Relaxed structures: amorphous Si88Ba12 oxynitride with 55% N

A learned potential made each cell by melting and quenching, and DFT then relaxed it at 0 K.

A cell of the glass, with its volume free (Ba5N34O28Si37), relaxed in r2SCAN+rVV10:
104
Lattice="10.9812 0 0 0 10.9812 0 0 0 10.9812" pbc="T T T"
N 6.488 2.972 0.012
N 2.12 4.374 0.066
N 4.84 4.769 0.075
N 4.131 8.714 0.144
Si 8.061 2.215 0.207
Si 4.722 3.055 0.21
Si 3.321 5.49 0.198
Si 6.52 4.741 0.341
N 8.239 8.838 0.299
Si 0.386 9.254 0.538
N 10.162 5.292 0.875
O 0.547 2.641 1.226
N 6.192 7.187 1.317
Si 2.067 3.386 1.375
O 3.426 6.593 1.428
Si 10.061 3.549 1.472
Si 4.599 7.774 1.527
N 10.529 8.242 1.58
O 1.291 10.133 1.619
Ba 3.805 10.913 1.574
N 3.731 2.64 1.67
N 8.641 2.517 1.863
N 7.003 4.735 1.99
Si 8.825 8.654 2.022
Si 10.293 6.597 2.067
Si 7.095 6.337 2.536
N 8.659 6.98 2.513
Si 7.398 3.269 2.76
O 1.987 4.116 2.811
O 6.05 2.307 2.852
N 4.675 8.564 3.034
O 10.394 3.947 3.158
N 8.299 9.68 3.228
Si 0.889 10.362 3.208
Si 4.494 2.656 3.305
N 0.522 6.359 3.4
O 1.993 0.524 3.513
O 10.516 0.068 3.716
Si 0.747 4.679 3.685
O 4.342 4.098 4.064
N 6.404 6.359 4.12
N 3.286 6.601 4.188
Si 4.881 7.362 4.227
N 1.24 9.031 4.198
Si 1.686 7.356 4.251
N 4.145 1.456 4.418
N 7.723 3.709 4.401
Si 9.1 10.576 4.397
Ba 5.915 10.48 4.572
Si 3.257 5.025 4.837
Si 2.683 0.904 4.96
N 8.15 0.888 4.965
Si 7.348 5.246 5.148
N 1.615 4.517 5.194
Si 8.216 2.435 5.419
O 5.239 8.078 5.69
O 1.579 1.827 5.754
O 2.788 10.446 5.816
Si 1.62 9.281 5.912
O 9.493 9.801 5.891
O 1.741 7.612 5.978
N 8.84 5.561 6.059
Si 1.409 3.31 6.417
O 6.351 4.926 6.371
O 3.761 5.25 6.368
N 8.419 2.856 7.003
O 10.875 3.685 6.973
Si 9.332 4.243 7.16
O 7.484 7.567 7.229
Si 5.904 7.937 7.182
Si 5.084 5.225 7.26
Si 8.812 6.641 7.391
Si 10.02 9.382 7.369
N 0.763 9.677 7.406
O 9.999 7.743 7.517
O 4.145 1.421 7.737
N 2.271 3.485 7.826
O 5.667 9.424 7.794
O 5.178 6.684 7.93
Ba 1.298 6.085 8.039
Ba 6.922 1.019 8.172
O 4.995 3.974 8.26
Si 3.734 2.958 8.351
N 9.359 5.379 8.543
O 9.123 9.963 8.643
N 3.312 8.815 8.697
Si 1.814 9.717 8.825
Si 3.697 0.774 9.238
N 2.158 0.233 9.439
Si 4.923 9.2 9.397
Ba 0.453 2.202 9.557
O 6.214 8.225 9.75
O 4.954 10.829 9.776
O 3.041 6.477 9.886
N 3.838 2.307 9.962
Si 2.89 8.056 10.188
N 1.267 8.628 10.193
Si 9.143 5.061 10.345
Si 8.854 10.22 10.351
N 8.084 0.7 10.469
N 7.602 5.88 10.517
N 9.235 3.369 10.58
Si 7.134 7.551 10.904
O 10.404 10.395 10.872

A cell of the glass, with its volume free (Ba5N34O28Si37), relaxed in r2SCAN+rVV10:
104
Lattice="11.309 0 0 0 11.309 0 0 0 11.309" pbc="T T T"
Si 0.841 5.064 0.097
N 7.305 5.227 0.184
N 4.249 2.752 0.348
N 11.036 10.932 0.316
Si 0.158 1.268 0.381
Si 5.595 0.004 0.457
Si 6.494 8.182 0.478
O 10.807 4.306 0.61
Si 1.514 7.34 0.614
O 3.051 7.816 0.624
N 9.594 9.028 0.708
O 6.875 2.619 0.798
Si 9.249 7.372 0.846
N 6.167 9.75 0.9
Si 7.584 3.963 1.268
O 0.88 8.639 1.323
N 5.316 7.196 1.423
Si 6.567 6.098 1.504
Si 10.966 9.676 1.457
N 1.347 5.893 1.569
N 7.702 7.422 1.564
N 11.05 1.875 1.882
Si 10.558 3.436 1.994
O 10.064 6.566 2.046
Si 3.883 7.816 2.043
N 5.625 0.487 2.123
O 8.898 3.473 2.075
N 6.548 4.706 2.462
Si 5.549 10.145 2.518
Si 0.15 5.99 2.785
N 3.966 9.429 2.758
Ba 4.194 2.722 2.862
Ba 8.371 0.914 3.059
O 10.817 9.817 3.065
O 3.327 6.877 3.253
N 11.114 4.358 3.419
O 6.433 9.576 3.831
O 0.333 7.207 3.859
Si 6.349 4.82 4.123
Si 3.099 10.121 4.121
N 3.012 0.565 4.212
Si 0.188 8.822 4.249
Ba 8.549 7.38 4.331
O 1.699 9.377 4.428
N 4.803 4.89 4.525
Si 4.038 6.354 4.639
N 2.212 3.411 4.788
Si 0.448 3.587 4.904
N 7.763 4.91 4.876
O 5.114 7.547 5.021
Si 2.095 1.69 5.175
O 10.36 8.879 5.349
Si 5.619 9.091 5.255
N 0.351 1.806 5.422
N 5.787 1.135 5.486
O 8.233 2.178 5.495
N 4.223 10.062 5.488
Si 4.275 0.504 5.598
O 2.864 6.112 5.753
Si 8.149 3.802 6.046
Si 2.301 4.625 6.11
N 0.584 4.659 6.271
Si 6.917 1.713 6.542
O 6.655 9.08 6.466
N 3.125 1.346 6.572
O 9.456 4.403 6.708
Si 0.111 1.25 7.098
N 6.925 3.334 7.167
O 3.038 3.963 7.405
Ba 9.055 9.62 7.389
N 0.208 10.912 7.433
Si 10.714 5.081 7.509
O 10.025 1.787 7.74
O 7.211 0.683 7.839
Si 2.74 2.411 7.838
O 1.156 2.151 8.005
N 10.636 6.672 7.967
Ba 5.191 9.421 8.748
Si 0.69 10.067 8.736
Si 7.212 3.734 8.786
O 7.662 5.306 8.843
O 10.687 4.113 8.889
Si 10.009 2.651 9.151
O 3.355 2.136 9.297
N 2.184 10.167 9.45
Si 7.709 0.904 9.474
N 8.318 2.583 9.5
Si 10.738 7.202 9.531
N 10.829 9.034 9.492
O 5.862 3.513 9.648
N 8.69 10.918 9.831
Si 7.729 6.281 10.153
N 6.702 7.672 10.188
N 6.219 0.889 10.427
O 10.779 1.929 10.364
N 9.348 6.784 10.539
N 0.765 6.606 10.553
Si 9.857 10.062 10.623
Si 2.603 11.21 10.62
Si 2.847 2.643 10.804
O 1.889 3.968 10.814
Si 5.702 2.521 10.913
O 4.088 10.918 11.117
N 1.883 1.257 11.302

A cell of the glass, with its volume free (Ba5N34O28Si37), relaxed in r2SCAN+rVV10:
104
Lattice="11.0014 0 0 0 11.0014 0 0 0 11.0014" pbc="T T T"
N 10.404 3.146 0.188
O 8.712 6.165 0.358
Ba 5.585 9.225 0.803
Si 0.321 1.811 0.958
N 10.599 7.906 1.18
N 2.211 9.376 1.285
O 6.503 5.2 1.362
N 1.951 6.528 1.376
N 8.139 2.885 1.648
Si 1.195 8.003 1.715
O 10.133 1.101 1.846
O 5.388 2.7 1.876
O 4.135 0.339 1.965
O 1.199 2.637 2.09
Si 6.704 3.641 2.067
Ba 3.672 4.975 2.476
Ba 10.445 5.247 2.456
Si 2.88 10.349 2.539
Si 8.996 1.827 2.764
Si 4.702 1.575 2.91
O 8.29 6.642 3.04
N 1.576 0.167 3.094
Si 6.822 6.071 3.082
N 5.428 6.945 3.227
N 6.419 9.523 3.263
O 8.194 0.564 3.381
Si 1.78 1.743 3.4
O 1.089 8.188 3.411
Ba 9.362 8.944 3.497
N 6.825 4.326 3.614
N 3.622 9.209 3.602
N 3.404 2.321 3.665
Si 5.227 8.503 3.922
O 5.777 1.093 4
N 9.491 2.951 4.031
Si 6.872 10.859 4.19
Si 2.254 8.665 4.463
Si 7.995 3.708 4.708
N 1.263 2.405 4.913
O 0.539 5.904 4.912
N 3.072 4.668 5.05
Si 2.952 3.03 5.19
Si 10.668 2.667 5.391
O 8.468 5.069 5.413
N 2.84 7.38 5.426
O 1.677 9.823 5.485
Si 2.123 5.866 5.594
O 7.481 2.531 5.713
O 7.906 7.614 5.725
N 5.289 8.504 5.711
N 7.337 10.37 5.727
O 9.886 1.56 6.332
Si 6.913 8.854 6.275
O 3.922 2.432 6.385
O 10.648 3.951 6.374
Si 10.982 5.51 6.444
Si 8.3 6.241 6.514
Si 3.971 7.927 6.582
Si 8.426 1.987 6.948
O 1.422 5.809 7.122
O 9.825 6.419 7.056
Si 1.559 9.846 7.088
O 0.139 9.102 7.418
N 2.997 8.944 7.631
N 7.264 5.718 7.738
O 4.633 6.843 7.71
O 1.535 0.295 7.889
O 7.837 0.857 7.94
Si 4.364 3.063 7.863
O 5.983 3.225 7.934
O 8.547 3.314 7.894
N 6.841 8.446 7.965
Ba 5.21 0.047 8.114
N 3.387 4.418 8.235
Si 7.244 4.136 8.489
Si 6.283 6.86 8.601
N 0.874 2.805 8.951
Si 4.032 5.775 8.962
Si 10.647 9.328 8.98
N 10.175 0.023 9.114
Si 0.628 1.069 9.071
N 3.74 2.049 9.088
Si 2.578 3.254 9.313
Si 2.671 8.514 9.267
Si 8.496 0.364 9.394
Si 7.812 8.661 9.44
N 9.488 8.209 9.537
N 5.543 5.559 9.659
N 2.905 6.87 9.705
N 1.143 9.112 9.789
N 7.491 10.193 10.013
Si 0.394 4.062 10.134
O 3.439 9.82 10.083
N 7.687 4.201 10.169
N 6.908 7.405 10.192
O 8.355 1.648 10.327
N 0.125 5.811 10.267
N 2.081 4.274 10.638
N 1.18 0.782 10.798
Si 7.124 5.755 10.794
Si 1.811 6.004 10.795
Si 9.98 7.08 10.828
Si 1.919 10.214 10.866
Si 8.665 3.047 10.997

A cell of the glass, with its volume free (Ba5N34O28Si37), relaxed in r2SCAN+rVV10:
104
Lattice="11.1518 0 0 0 11.1518 0 0 0 11.1518" pbc="T T T"
Si 4.244 4.422 0.258
N 7.876 9.683 0.255
N 3.281 8.752 0.46
Si 6.689 10.849 0.495
O 10.151 5.836 0.58
Si 0.535 5.335 0.699
Si 8.339 2.09 0.892
Si 2.987 7.1 0.853
Si 7.677 8.202 0.904
Ba 10.504 9.919 0.919
O 3.108 3.498 0.983
Si 6.712 6.053 1.026
O 1.407 6.714 1.04
N 5.717 4.673 1.087
O 0.604 2.118 1.518
N 6.136 7.62 1.531
N 3.186 0.259 1.599
O 9.398 1.136 1.693
Si 2.748 9.842 1.672
Si 1.812 3.161 1.926
O 8.96 7.879 1.943
O 6.292 11.061 2.043
O 7.587 2.907 2.083
O 0.963 4.558 2.084
N 7.616 5.605 2.45
O 3.646 6.984 2.383
Si 6.648 4.17 2.519
Si 10.631 1.606 2.679
N 1.636 9.248 2.737
Si 5.077 7.685 2.889
Si 3.28 0.97 3.07
Si 8.593 6.849 3.205
O 11.098 0.124 3.252
N 2.493 2.547 3.337
O 4.902 9.242 3.319
Si 5.819 10.642 3.527
N 10.273 2.746 3.784
N 5.672 3.919 3.861
Ba 1.17 6.746 4.024
Si 1.037 10.244 3.997
N 4.672 0.648 4.064
N 9.758 6.086 4.18
N 7.791 7.993 4.241
N 5.301 6.778 4.353
N 2.226 0.326 4.513
Si 4.861 5.139 4.611
N 7.007 10.72 4.673
Si 1.957 2.061 4.887
N 0.521 9.26 5.234
Si 6.736 7.128 5.284
Si 7.725 9.384 5.298
Si 10.243 2.639 5.406
Si 8.883 5.374 5.388
Si 3.724 0.446 5.518
Ba 6.731 2.126 5.588
N 3.586 5.016 5.666
N 3.367 2.119 5.891
N 7.36 5.71 5.913
O 9.268 1.458 6.03
N 0.73 2.454 5.965
N 9.551 4.057 6.224
O 6.588 8.439 6.3
N 9 9.847 6.377
Si 3.602 3.642 6.642
Si 10.723 9.518 6.576
N 3.91 10.65 6.848
Si 9.249 0.272 7.185
O 5.058 3.585 7.398
Ba 3.265 7.842 7.443
O 0.549 5.169 7.516
N 10.874 11.013 7.535
Si 1.225 2.497 7.612
O 10.959 8.27 7.614
Si 10.232 4.389 7.739
O 2.472 3.531 7.844
Si 3.519 0.3 8.264
O 1.898 1.026 8.304
N 10.879 2.887 8.371
N 8.24 0.574 8.464
O 4.564 1.428 8.77
Ba 7.393 8.96 8.778
Si 5.268 2.888 8.859
Si 0.521 0.038 9.035
O 6.873 2.829 8.961
N 9.808 5.429 9.038
Si 0.566 5.534 9.145
Si 0.198 8.246 9.23
O 4.824 8.244 9.324
N 1.292 6.976 9.443
O 3.273 10.353 9.411
Si 7.932 1.737 9.613
N 0.659 9.746 9.796
O 4.556 3.764 9.98
O 9.895 7.878 10.037
Si 10.8 2.783 10.098
O 0.18 1.189 10.181
Si 4.239 9.369 10.295
Si 9.314 6.351 10.397
N 0.7 4.278 10.459
N 9.142 2.704 10.6
O 5.404 10.376 10.771
N 7.724 6.743 10.942
N 7.223 1.21 11.1
O 3.658 5.927 11.113

A cell of the glass, with its volume free (Ba5N34O28Si37), relaxed in r2SCAN+rVV10:
104
Lattice="11.1068 0 0 0 11.1068 0 0 0 11.1068" pbc="T T T"
O 9.885 0.122 0.059
O 7.178 5.952 0.088
O 10.582 2.569 0.251
Si 10.705 4.186 0.254
Si 3.874 4.277 0.512
Si 1.768 8.716 0.692
N 3.101 5.74 0.773
O 6.974 10.563 0.911
Si 6.769 0.999 1.094
Si 9.915 1.37 1.135
O 5.326 4.19 1.195
Si 8.829 5.663 1.178
N 9.232 7.288 1.282
Si 10.88 7.559 1.293
Si 6.273 5.495 1.456
N 3.219 8.489 1.473
N 8.247 1.871 1.633
N 0.306 9.175 1.604
N 10.303 4.874 1.723
Ba 3.497 11.086 1.767
Si 3.822 7.023 2.001
N 5.484 6.773 2.138
N 7.689 4.863 2.249
O 5.64 1.266 2.323
N 11.017 0.879 2.445
O 0.66 6.783 2.432
Si 8.102 3.247 2.798
Si 10.913 10.257 2.763
O 9.324 9.908 3.238
Si 10.51 4.734 3.38
N 9.597 3.318 3.627
N 3.141 6.856 3.732
Si 1.468 6.522 3.757
Si 6.105 1.235 3.9
O 2.505 1.484 3.878
N 1.044 4.817 3.941
Si 0.885 1.09 3.999
N 7.011 2.745 4.001
Ba 7.4 7.387 4.05
N 0.833 10.441 4.138
Si 8.455 10.991 4.09
N 6.831 10.855 4.219
O 9.832 5.889 4.426
N 4.961 1.882 5.022
N 0.724 7.537 4.969
N 9.241 0.846 5.124
Si 9.798 2.394 5.05
O 5.11 4.632 5.057
N 0.418 2.364 5.157
Si 3.519 7.59 5.25
Si 6.008 3.261 5.255
Si 1.11 9.219 5.325
Si 3.288 1.789 5.388
Si 1.213 3.933 5.385
O 5.12 7.777 5.578
Si 10.64 6.519 5.748
N 2.796 9.077 5.69
N 2.794 3.475 5.828
Si 3.898 4.723 6.149
O 9.38 3.341 6.301
N 7.753 5.764 6.352
N 2.846 0.699 6.517
N 3.126 6.314 6.505
N 0.566 5.209 6.576
O 0.197 9.686 6.582
N 6.766 3.233 6.823
N 9.758 7.483 6.845
Si 8.187 4.273 6.921
Si 3.322 10.279 6.86
Si 5.644 8.455 7.031
N 7.275 8.536 7.126
O 4.95 9.943 7.089
Ba 7.497 0.328 7.299
Si 8.146 7.088 7.314
Si 1.596 6.247 7.565
N 4.626 4.73 7.7
Si 10.718 8.657 7.729
O 0.908 7.636 7.923
Si 5.781 3.609 8.19
Si 4.005 6.237 8.152
O 4.957 7.525 8.252
O 2.656 9.833 8.308
Ba 0.173 2.847 8.387
O 8.748 4.274 8.471
O 5.124 2.187 8.606
O 9.479 1.037 8.727
O 8.05 6.649 8.947
N 2.569 6.067 9.017
N 10.069 9.444 9.039
O 0.833 0.468 9.331
O 6.507 4.302 9.467
Si 2.264 10.805 9.515
Si 10.319 11.03 9.531
Si 7.913 5.161 9.655
O 3.599 0.54 9.942
Si 4.509 1.889 10.098
N 0.775 4.674 10.364
Si 1.79 5.969 10.618
Ba 7.857 8.74 10.645
N 3.459 3.023 10.71
O 9.122 4.778 10.806
O 5.879 1.565 10.94
O 2.013 10.024 10.888
N 0.945 7.394 11.076

A cell of the glass, with its volume free (Ba5N32O25Si34), relaxed in r2SCAN+rVV10:
96
Lattice="10.9701 0 0 0 10.9701 0 0 0 10.9701" pbc="T T T"
O 3.245 9.676 0.023
N 1.846 4.857 0.087
O 7.918 7.288 0.067
Si 3.222 3.976 0.156
O 4.722 4.645 0.173
Si 8.404 5.718 0.264
N 3.054 2.372 0.4
Si 4.755 10.196 0.437
O 5.733 8.915 0.526
N 8.14 10.179 0.466
Si 4.539 1.648 0.575
Si 2.093 6.362 0.822
O 9.917 5.734 0.986
N 5.95 2.553 1.072
O 0.784 7.298 1.176
Si 5.9 4.268 1.325
O 10.262 0.648 1.39
N 7.466 4.981 1.517
Ba 0.181 2.974 1.607
N 4.846 0.331 1.745
Si 8.922 10.819 1.807
O 2.886 6.026 2.216
Si 10.493 6.847 2.156
Si 6.222 1.306 2.274
O 5.216 4.909 2.649
N 7.776 0.78 2.808
O 9.323 9.588 2.817
N 8.918 7.017 2.924
Si 8.202 5.421 3.046
O 9.553 4.437 3.322
Si 3.731 5.102 3.255
O 0.401 7.118 3.563
N 3.384 3.436 3.655
N 5.876 1.974 3.761
Si 8.71 8.484 3.813
O 1.006 4.403 4.134
O 7.131 8.469 4.238
Ba 2.269 10.442 4.168
O 1.384 1.772 4.441
O 7.353 5.137 4.371
Si 7.248 1.201 4.476
Si 4.674 2.717 4.602
Si 2.009 3.203 4.688
Si 10.461 4.527 4.697
O 3.662 5.866 4.67
Si 10.941 7.412 5.154
N 9.795 8.741 5.162
Si 6.169 9.191 5.333
N 4.521 9.621 5.27
N 7.787 2.533 5.46
N 10.107 5.95 5.548
N 6.72 10.88 5.462
N 5.341 3.955 5.622
Si 7.036 4.12 5.647
N 4.062 1.501 5.694
O 10.31 3.248 5.655
O 9.628 0.678 5.754
Si 5.031 0.117 5.998
Si 4.006 4.976 6.019
N 1.221 7.654 6.246
Si 9.244 2.197 6.261
N 2.68 3.727 6.286
Si 9.892 10.102 6.287
O 0.562 10.232 6.712
N 7.782 4.857 6.998
N 6.361 8.377 6.966
Si 3.318 2.316 7.091
Si 9.407 5.681 7.074
N 4.082 6.015 7.264
Si 1.261 8.882 7.311
N 9.034 9.834 7.667
N 5.233 10.951 7.74
O 9.174 2.404 7.895
Si 5.112 7.072 7.896
Si 8.039 8.532 7.932
N 8.668 6.96 8.02
N 2.625 1.149 8.145
N 10.415 4.782 8.055
O 4.625 2.57 8.193
Si 5.661 9.41 8.269
Ba 1.719 5.736 8.374
Si 7.549 5.662 8.507
Si 4.239 1.006 8.719
N 4.4 8.39 8.765
O 6.134 6.282 8.904
N 1.661 8.859 8.883
Si 9.62 3.71 9.027
N 7.039 9.112 9.241
Ba 7.668 0.892 9.42
Ba 0.62 0.435 9.699
N 8.272 4.745 9.789
Si 3.035 8.547 9.79
N 4.899 0.568 10.235
O 10.237 2.775 10.164
O 2.926 7.178 10.661
Si 7.31 8.84 10.917
